Relaxed structures from a DFT study of interstitial Ag in SiO2 (P3221)

They can include metastable forms and reference structures, such as a clean host or a free molecule. Learned potentials proposed many of the starting structures, and made any amorphous part.

A periodic cell (AgO96Si48, charge +2, net moment 1 μB), relaxed in r2SCAN:
145
Lattice="-12.2978 4.2601 0 -2.4596 -12.7802 0 7.3787 4.2601 10.8319" pbc="T T T"
Si -6.034 -10.553 0.001
Si -3.603 -6.252 0
Si -13.52 -6.234 0.012
Si -8.38 -6.068 0.009
Si -10.993 -1.958 0.038
Si -6.074 -2.009 0.023
Si -8.71 2.024 0.038
O -11.993 -6.048 0.525
O -2.138 -6.027 0.628
O -12.003 2.513 0.627
O -7.243 2.474 0.593
O -4.627 -10.388 0.74
O -4.614 -1.769 0.654
O -9.526 -1.709 0.664
O -7.01 -5.868 0.765
O -9.546 -6.768 0.939
O -4.727 1.788 1.035
O -4.591 -6.778 1.175
O -11.984 -2.467 1.21
O -7.076 -2.512 1.186
O -2.152 -2.513 1.161
O -9.649 1.576 1.226
O -2.133 -10.96 1.25
Si -10.999 -6.507 1.712
Si -6.145 1.991 1.747
Si -1.17 -6.533 1.819
Si -3.607 -2.274 1.812
Si -8.531 -2.243 1.822
Si -3.599 -10.801 1.914
Si -6.004 -6.515 1.885
Si -11.097 1.976 1.851
O -11.473 -7.929 2.293
O -6.627 -7.903 2.412
O -1.69 -7.937 2.424
O -9.075 -3.635 2.431
O -6.641 0.609 2.389
O -4.12 -3.659 2.465
O 0.606 -3.617 2.497
O -1.582 0.579 2.578
O -10.881 -5.419 2.876
O -6.073 3.144 2.863
O -3.58 -9.643 3.039
O -1.172 -5.452 3.024
O -8.458 -1.159 3.017
O -3.537 -1.151 2.97
O 1.402 -1.132 2.955
O -5.919 -5.459 3.091
Si -9.926 4.285 3.523
Si -7.583 -8.529 3.564
Si -2.603 -8.502 3.635
Si -10.002 -4.259 3.595
Si -7.514 -0.001 3.619
Si -0.263 -4.294 3.672
Si -5.02 -4.248 3.667
Si -2.617 -0.029 3.665
O 1.47 1.207 4.134
O -8.549 -7.388 4.164
O -3.576 1.136 4.235
O -8.426 1.166 4.246
O -3.487 -7.318 4.288
O -10.975 -3.158 4.26
O -5.979 -3.105 4.274
O -1.202 -3.183 4.367
O -4.218 3.62 4.739
O -8.941 3.71 4.66
O -1.656 -9.116 4.792
O -9.078 -4.894 4.753
O 0.743 -4.901 4.782
O -6.535 -0.594 4.765
O -4.085 -4.81 4.862
O -1.781 -0.67 4.893
Si -8.569 -6.298 5.36
Si 1.298 -6.275 5.408
Si -6.068 -1.987 5.431
Si -8.448 2.341 5.354
Si -3.634 2.263 5.392
Si 1.333 2.251 5.362
Si -3.58 -6.218 5.463
Si -1.208 -2.042 5.504
O -7.071 -6.124 5.936
O -9.526 -1.776 6.01
O -6.99 2.549 6.003
O -2.157 2.538 5.987
O 0.278 -1.78 6.072
O 2.765 2.488 6.057
O -2.146 -5.949 6.163
O -4.623 -1.805 6.15
O 0.289 1.66 6.45
O 2.829 -2.333 6.53
O -4.601 -6.732 6.615
O 0.333 -6.726 6.636
O -7.072 -2.477 6.595
O -4.579 1.755 6.604
O -7.07 5.998 6.562
O -2.155 -2.549 6.734
Si -6.114 -6.578 7.143
Si -1.145 1.976 7.113
Si -8.549 -2.254 7.205
Si 1.378 -2.182 7.176
Si -6.055 2.007 7.208
Si 3.773 1.987 7.214
Si -1.112 -6.463 7.279
Si -3.624 -2.248 7.315
O -9.043 -3.648 7.841
O 1 -3.636 7.801
O -6.629 0.624 7.817
O -1.741 0.627 7.777
O 3.251 0.607 7.866
O -4.134 4.846 7.851
O -1.645 -7.792 7.991
O -4.126 -3.638 8.086
O -6.172 -5.385 8.264
O -0.989 3.073 8.287
O 3.783 -5.384 8.363
O -0.98 -5.27 8.433
O 1.365 -1.129 8.4
O -6.01 3.097 8.4
O 3.839 3.111 8.373
O -3.524 -1.159 8.502
Si 2.318 -8.525 9.004
Si -5.313 -4.297 9.017
Si 0.143 -4.226 8.989
Si -7.565 0.021 8.989
Si 2.317 0.016 9.04
Si -2.599 0.071 9.015
Si -0.143 4.209 9.026
Si -5.083 4.254 9.027
O 1.39 -7.357 9.628
O 3.81 -3.094 9.648
O -6.011 5.421 9.639
O -6.17 -3.162 9.721
O -0.8 -3 9.664
O -3.529 1.176 9.705
O 1.366 1.156 9.668
O -1.21 5.264 9.658
Ag -2.59 -4.034 9.928
O -1.556 -0.498 10.137
O -4.38 -5.067 10.195
O 0.966 -4.841 10.2
O -6.633 -0.616 10.153
O 3.23 -0.604 10.219
O 0.757 3.638 10.23
O -4.145 3.673 10.211
O 5.694 3.655 10.191
Si 6.206 2.261 10.818

A periodic cell (AgO96Si48, charge +1), relaxed in r2SCAN:
145
Lattice="-12.2978 4.2601 0 -2.4596 -12.7802 0 7.3787 4.2601 10.8319" pbc="T T T"
Si -6.036 -10.557 0.011
Si -3.6 -6.253 0.019
Si -13.496 -6.243 0.023
Si -8.34 -6.041 0.024
Si -10.999 -1.978 0.023
Si -6.078 -2.014 0.027
O -11.967 -6.056 0.529
O -2.136 -6.015 0.645
O -9.532 -1.729 0.645
O -7.262 2.447 0.572
O -12.01 2.499 0.639
O -4.619 -1.774 0.662
O -4.628 -10.419 0.761
O -6.974 -5.766 0.792
O -9.472 -6.639 1.046
O -4.737 1.777 1.034
O -4.586 -6.768 1.197
O -11.986 -2.473 1.206
O -7.082 -2.511 1.191
O -2.158 -2.525 1.153
O -9.639 1.55 1.207
O -2.116 -10.93 1.276
Si -10.956 -6.472 1.723
Si -6.173 1.989 1.714
Si -1.163 -6.525 1.831
Si -3.604 -2.272 1.815
Si -8.543 -2.246 1.816
Si -11.067 1.973 1.84
Si -3.586 -10.792 1.932
Si -6.009 -6.478 1.892
O -11.423 -7.9 2.311
O -6.654 -7.866 2.397
O -1.696 -7.918 2.447
O -9.087 -3.63 2.438
O -6.638 0.607 2.391
O -4.114 -3.651 2.48
O 0.63 -3.603 2.52
O -1.546 0.589 2.615
O -6.085 3.145 2.833
O -10.946 -5.377 2.9
O 1.439 -1.115 2.925
O -3.589 -9.619 3.046
O -1.147 -5.442 3.031
O -8.479 -1.15 3
O -3.517 -1.138 2.959
O -5.892 -5.462 3.133
Si -7.605 -8.524 3.533
Si -9.9 4.301 3.508
Si -10.024 -4.245 3.6
Si -7.533 0.008 3.601
Si -2.61 -8.487 3.656
Si -0.249 -4.278 3.686
Si -5.004 -4.239 3.691
Si -2.602 -0.026 3.677
O 1.478 1.21 4.123
O -8.584 -7.402 4.155
O -3.569 1.137 4.235
O -8.448 1.177 4.224
O -3.481 -7.306 4.331
O -10.965 -3.123 4.273
O -5.967 -3.092 4.287
O -1.208 -3.176 4.364
O -9.096 -4.899 4.747
O -4.231 3.621 4.704
O -8.945 3.719 4.67
O -1.661 -9.121 4.801
O 0.745 -4.877 4.809
O -6.572 -0.586 4.761
O -4.055 -4.787 4.88
O -1.788 -0.676 4.912
Si -8.585 -6.306 5.343
Si -8.469 2.337 5.348
Si 1.299 -6.254 5.432
Si -6.07 -1.962 5.434
Si 1.323 2.24 5.358
Si -3.644 2.276 5.379
Si -3.574 -6.196 5.502
Si -1.236 -2.057 5.526
O -7.082 -6.149 5.902
O -9.523 -1.754 6.033
O -7.012 2.532 6.002
O -2.173 2.558 5.989
O 0.245 -1.805 6.11
O -4.628 -1.728 6.133
O 2.744 2.476 6.075
O -2.142 -5.938 6.202
O 0.262 1.633 6.42
O 2.805 -2.346 6.514
O -4.619 -6.691 6.638
O 0.333 -6.73 6.642
O -7.071 -2.465 6.596
O -4.594 1.769 6.588
O -7.08 5.997 6.555
O -2.206 -2.579 6.722
Si -6.144 -6.556 7.143
Si -1.159 1.969 7.103
Si -8.542 -2.246 7.218
Si 1.365 -2.21 7.195
Si -6.066 2.005 7.203
Si 3.769 1.985 7.22
Si -1.096 -6.44 7.32
Si -3.677 -2.268 7.31
O 1.02 -3.659 7.828
O -9.042 -3.643 7.844
O -6.624 0.623 7.829
O -1.774 0.627 7.759
O -4.144 4.847 7.837
O 3.265 0.606 7.882
O -1.63 -7.79 8.002
O -4.277 -3.636 7.986
O -6.279 -5.365 8.244
O -0.962 3.059 8.275
O 3.802 -5.39 8.388
O 1.38 -1.13 8.395
O -6.022 3.102 8.389
O 3.845 3.114 8.372
O -0.946 -5.268 8.461
O -3.53 -1.185 8.505
Si 2.323 -8.524 9.008
Si -5.358 -4.318 9.01
Si 0.136 -4.198 9.041
Si -7.546 0.016 9.011
Si -2.603 0.045 9.011
Si 2.323 0.008 9.047
Si -0.138 4.209 9.024
Si -5.084 4.251 9.015
O 1.396 -7.365 9.64
O -1.223 5.235 9.647
O -6.011 5.411 9.64
O -6.192 -3.168 9.744
O 3.829 -3.1 9.672
O -0.685 -2.938 9.711
O 1.372 1.148 9.675
O -3.546 1.152 9.696
Ag -2.671 -3.892 9.927
O -1.541 -0.484 10.123
O -4.491 -5.134 10.155
O 0.998 -4.844 10.22
O -6.605 -0.614 10.17
O 3.238 -0.609 10.226
O 0.761 3.628 10.227
O 5.698 3.645 10.191
O -4.15 3.653 10.193
Si 6.21 2.252 10.819
Si -1.352 6.305 10.826

A periodic cell (AgO96Si48, charge -1), relaxed in r2SCAN:
145
Lattice="-12.2978 4.2601 0 -2.4596 -12.7802 0 7.3787 4.2601 10.8319" pbc="T T T"
Si -6.079 -10.663 0.016
Si -13.424 -6.231 0.003
Si -11.064 -2.007 0.029
Si -6.118 -1.985 0.018
Si -8.548 2.206 0.006
Si -8.416 -6.049 0.206
O -4.601 -10.401 0.608
O -11.966 -5.967 0.636
O -2.303 -6.025 0.578
O -9.625 -1.753 0.716
O -4.668 -1.774 0.687
O -12.027 2.407 0.665
O -7.09 2.445 0.656
O -7.119 -5.629 1.043
O -2.21 -2.555 1.146
O -12.121 -2.522 1.125
O -2.113 -10.97 1.187
O -9.531 -6.696 1.18
O -7.143 -2.51 1.155
O -9.556 1.719 1.168
O -4.608 1.694 1.217
O -4.473 -6.362 1.555
Si -1.318 -6.508 1.722
Si -3.596 -10.828 1.796
Si -10.995 -6.484 1.815
Si -8.582 -2.261 1.834
Si -3.651 -2.297 1.826
Si -11.01 1.946 1.832
Si -6.069 1.98 1.823
Si -6.013 -6.352 2.003
O -11.542 -7.888 2.387
O -1.79 -7.898 2.421
O -6.569 -7.837 2.389
O -1.59 0.536 2.427
O 0.783 -3.679 2.516
O -9.116 -3.631 2.492
O -4.204 -3.635 2.519
O -6.596 0.618 2.497
O -1.156 -5.41 2.914
O -5.972 3.149 2.933
O -3.622 -9.71 2.954
O -10.948 -5.415 3.024
O -8.465 -1.152 3.005
O -3.523 -1.157 2.971
O 1.384 -1.159 2.961
O -6.048 -5.414 3.334
Si -7.472 -8.492 3.558
Si -2.704 -8.533 3.583
Si -0.218 -4.322 3.621
Si -7.548 0.004 3.644
Si -2.557 -0.03 3.592
Si -9.984 4.267 3.575
Si -10.023 -4.259 3.673
Si -5.028 -4.247 3.766
O -3.713 -7.453 4.233
O -8.408 -7.361 4.223
O -1.167 -3.165 4.241
O 1.363 1.122 4.241
O -8.498 1.159 4.245
O -3.458 1.161 4.194
O -10.965 -3.151 4.351
O -5.916 -3.065 4.407
O -1.742 -9.168 4.723
O -8.983 3.689 4.705
O -4.068 3.656 4.71
O -9.042 -4.876 4.8
O 0.682 -4.933 4.815
O -6.618 -0.576 4.829
O -1.656 -0.648 4.783
O -4.005 -4.857 4.858
Si -8.502 -6.268 5.404
Si -3.589 -6.33 5.392
Si -1.175 -2.055 5.409
Si -8.484 2.313 5.379
Si -3.541 2.278 5.359
Si 1.292 2.266 5.387
Si 1.242 -6.28 5.511
Si -6.072 -1.923 5.522
O -2.062 -6.309 5.859
O 0.307 -1.889 6.008
O -7.003 2.492 5.982
O -2.101 2.515 6.042
O 2.767 2.516 5.996
O -7.071 -6.024 6.101
O -9.564 -1.732 6.083
O -4.635 -1.623 6.195
O -4.548 1.758 6.504
O -7.076 5.963 6.516
O -4.583 -6.741 6.61
O -2.184 -2.491 6.597
O 2.821 -2.368 6.57
O 0.326 1.748 6.581
O 0.311 -6.764 6.725
O -7.093 -2.445 6.653
Si -6.01 1.962 7.149
Si -6.049 -6.535 7.24
Si 1.352 -2.19 7.195
Si -1.132 1.986 7.226
Si 3.768 1.984 7.152
Si -1.23 -6.509 7.277
Si -8.566 -2.196 7.266
Si -3.614 -2.218 7.286
O -6.482 0.534 7.732
O -1.679 -8.005 7.846
O -1.687 0.598 7.845
O 3.225 0.628 7.811
O 3.238 -7.842 7.923
O -4.156 -3.615 7.901
O -4.109 4.86 7.874
O 0.99 -3.547 7.996
O 1.283 -0.979 8.261
O -5.949 3.065 8.322
O 3.882 3.082 8.321
O -6.001 -5.421 8.416
O 3.823 -5.316 8.404
O -1.091 3.057 8.432
O -3.457 -1.194 8.52
Ag -1.705 -4.734 8.72
Si 2.324 -8.578 9.027
Si -7.432 0.057 8.966
Si 2.277 0.065 8.998
Si -5.074 4.223 9.008
Si -0.156 4.235 9.03
Si -5.081 -4.275 9.059
Si -2.567 0.032 9.077
O 4.122 -2.943 9.533
Si 0.843 -3.587 9.617
O 1.344 1.236 9.618
O -6.036 5.35 9.639
O 1.314 -7.568 9.749
O -6.005 -3.148 9.727
O -3.544 1.163 9.67
O -1.132 5.367 9.659
O -0.65 -2.938 9.945
O 0.741 -5.105 10.116
O -6.529 -0.621 10.127
O -4.11 -4.897 10.204
O 3.168 -0.556 10.167
O -4.158 3.645 10.204
O 5.74 3.576 10.168
O -1.611 -0.492 10.27
O 0.738 3.682 10.263
O 1.944 -2.81 10.403
Si 3.492 -2.049 10.8
Si 6.197 2.182 10.828
